Relaxed point defects in Hg3BeTe4 (P-43m)

Each is one defect in a periodic cell, named by the atoms that it adds and removes. Nearby atoms may have rearranged, and its site needn't be the most stable one. Unless it was free, the lattice is the bulk crystal's, which may come from another functional.

One interstitial O atom (Be8Hg24OTe32), relaxed in r2SCAN+rVV10 with the lattice free:
65
Lattice="-12.5925 -0.0339 0.0339 -0.0339 -0.0224 12.62 12.5925 12.6315 12.5637" pbc="T T T"
Te -4.909 1.396 1.43
Te -11.042 1.37 1.454
Hg -3.112 0.082 3.151
Hg -9.615 -0.023 3.466
Te -7.698 1.46 4.85
Te -1.382 1.482 4.843
Te 1.422 4.862 4.877
Be -6.32 0.008 6.302
Hg -9.477 3.051 6.335
Hg -3.146 3.13 6.273
Be -0.108 0.004 6.366
Te 4.77 4.979 7.63
Te -4.856 1.427 7.73
Te -1.468 4.897 7.712
Te 1.422 7.731 7.745
Te 1.383 1.41 7.753
Hg -6.244 3.338 9.269
Hg -0.028 3.189 9.418
Hg -9.416 0.032 9.525
Hg -3.146 6.335 9.479
Hg 3.114 6.307 9.524
Hg -3.227 -0.004 9.569
Te -7.671 1.619 10.989
Te -1.382 7.765 11.126
Te 4.895 7.792 11.114
Te -1.403 1.429 11.179
Te -4.856 4.877 11.18
Te 1.382 4.854 11.198
Te 1.55 11.187 11.204
Te 7.683 11.211 11.179
Hg -3.111 9.458 12.526
Be -6.538 0.043 12.565
Hg -3.225 3.04 12.612
Hg -9.415 3.084 12.576
Be -0.107 6.243 12.604
Be 6.272 6.34 12.566
Hg 2.979 9.178 12.597
Be -12.568 -0.046 12.654
O 4.894 12.083 13.125
Te -1.516 4.795 14.023
Te 4.816 4.93 13.987
Te -4.789 7.688 13.999
Te 11.16 11.245 13.961
Te 1.276 7.598 14.106
Te 4.433 10.76 14.446
Hg 0.061 3.141 15.666
Hg -6.296 3.187 15.689
Hg -0.087 9.476 15.728
Hg -3.158 6.22 15.812
Hg 3.129 6.263 15.816
Hg 6.596 9.441 15.763
Te 4.868 7.808 17.398
Te -4.933 4.848 17.506
Te -1.465 7.722 17.484
Te 7.803 11.24 17.483
Te 1.274 11.099 17.607
Be -0.046 6.291 18.915
Be 6.214 6.351 18.855
Hg 3.129 9.391 18.942
Hg -3.157 9.395 18.985
Te 7.661 7.733 20.323
Te 4.816 11.219 20.276
Te 11.076 11.217 20.378
Hg 6.297 9.55 21.983
Hg 0.06 9.538 22.064
